Relaxed point defects in YNi (Pnma)

Each is one defect in a periodic cell, named by the atoms that it adds and removes. Nearby atoms may have rearranged, and its site needn't be the most stable one. Unless it was free, the lattice is the bulk crystal's, which may come from another functional.

One Y vacancy (Ni24Y23), relaxed in r2SCAN:
47
Lattice="7.1839 -4.0725 -5.4925 7.1839 -4.0725 5.4925 7.1839 -16.2902 0" pbc="T T T"
Y 8.4 -7.076 -4.721
Ni 7.077 -4.316 -3.602
Ni 14.276 -18.029 -3.505
Y 12.098 -15.331 -3.468
Y 12.035 -11.192 -3.461
Y 16.541 -21.185 -2.185
Ni 14.615 -15.461 -2.145
Ni 7.416 -11.267 -2.051
Ni 7.419 -6.983 -2.098
Y 9.41 -9.157 -2.013
Y 9.45 -13.345 -1.89
Y 13.029 -17.349 -0.798
Y 5.811 -5.045 -0.83
Ni 18.226 -19.371 -0.675
Y 13.059 -13.269 -0.724
Y 5.91 -9.157 -0.742
Y 13.053 -9.023 -0.656
Ni 10.927 -7.057 -0.709
Ni 3.751 -3.007 -0.659
Ni 11.01 -15.289 -0.597
Ni 11.022 -11.21 -0.612
Ni 17.684 -21.342 0.569
Ni 17.727 -17.356 0.603
Ni 10.449 -9.127 0.631
Ni 3.286 -5.111 0.618
Ni 10.443 -17.252 0.671
Y 15.659 -15.368 0.726
Ni 10.529 -13.273 0.676
Y 8.414 -7.022 0.726
Y 15.709 -19.337 0.781
Y 8.471 -11.257 0.756
Ni 9.07 -15.227 0.987
Y 12.098 -15.32 2.045
Y 12.063 -11.178 2.018
Y 11.847 -7.087 2.042
Ni 6.839 -5.076 2.047
Y 4.769 -3.023 1.972
Ni 14.097 -17.32 2.058
Ni 14.11 -13.233 2.099
Ni 6.915 -9.193 2.094
Ni 14.498 -19.35 3.187
Y 9.443 -13.383 3.329
Ni 7.364 -7.073 3.442
Y 9.371 -9.186 3.478
Y 16.538 -21.248 3.622
Ni 10.986 -11.236 4.81
Y 13.174 -17.492 4.86

One Ni vacancy (Ni23Y24), relaxed in r2SCAN:
47
Lattice="7.1839 -4.0725 -5.4925 7.1839 -4.0725 5.4925 7.1839 -16.2902 0" pbc="T T T"
Y 8.483 -7.145 -4.761
Ni 14.089 -17.243 -3.461
Y 12.06 -15.268 -3.459
Y 12.073 -11.205 -3.475
Ni 6.921 -5.145 -3.472
Y 4.949 -3.05 -3.489
Ni 14.62 -15.281 -2.085
Ni 7.42 -11.188 -2.099
Ni 7.443 -7.118 -2.084
Y 16.685 -21.43 -2.028
Y 9.472 -13.223 -1.989
Y 9.491 -9.167 -2.022
Ni 18.152 -19.346 -0.671
Y 13.041 -17.276 -0.725
Y 13.053 -13.235 -0.711
Y 5.865 -9.169 -0.719
Y 13.088 -9.172 -0.741
Ni 3.84 -7.126 -0.657
Ni 11.035 -7.129 -0.655
Y 5.882 -5.113 -0.74
Ni 3.902 -3.059 -0.664
Ni 10.997 -15.273 -0.627
Ni 11.024 -11.196 -0.637
Ni 17.706 -21.39 0.65
Ni 10.543 -9.149 0.643
Ni 3.361 -5.09 0.644
Ni 10.517 -17.319 0.679
Ni 17.684 -17.308 0.655
Y 15.659 -15.273 0.72
Ni 10.495 -13.23 0.686
Y 8.477 -11.177 0.73
Y 8.485 -7.125 0.723
Y 15.704 -19.349 0.817
Y 8.435 -15.273 0.754
Y 12.043 -15.266 2.023
Y 12.077 -11.195 2.026
Y 4.924 -3.06 2.001
Ni 14.123 -17.298 2.078
Ni 14.12 -13.234 2.12
Ni 6.936 -9.169 2.125
Ni 6.953 -5.105 2.075
Ni 14.646 -19.349 3.415
Ni 7.441 -7.142 3.397
Y 16.68 -21.404 3.495
Y 9.485 -13.201 3.471
Y 9.506 -9.144 3.465
Y 13.067 -17.302 4.753
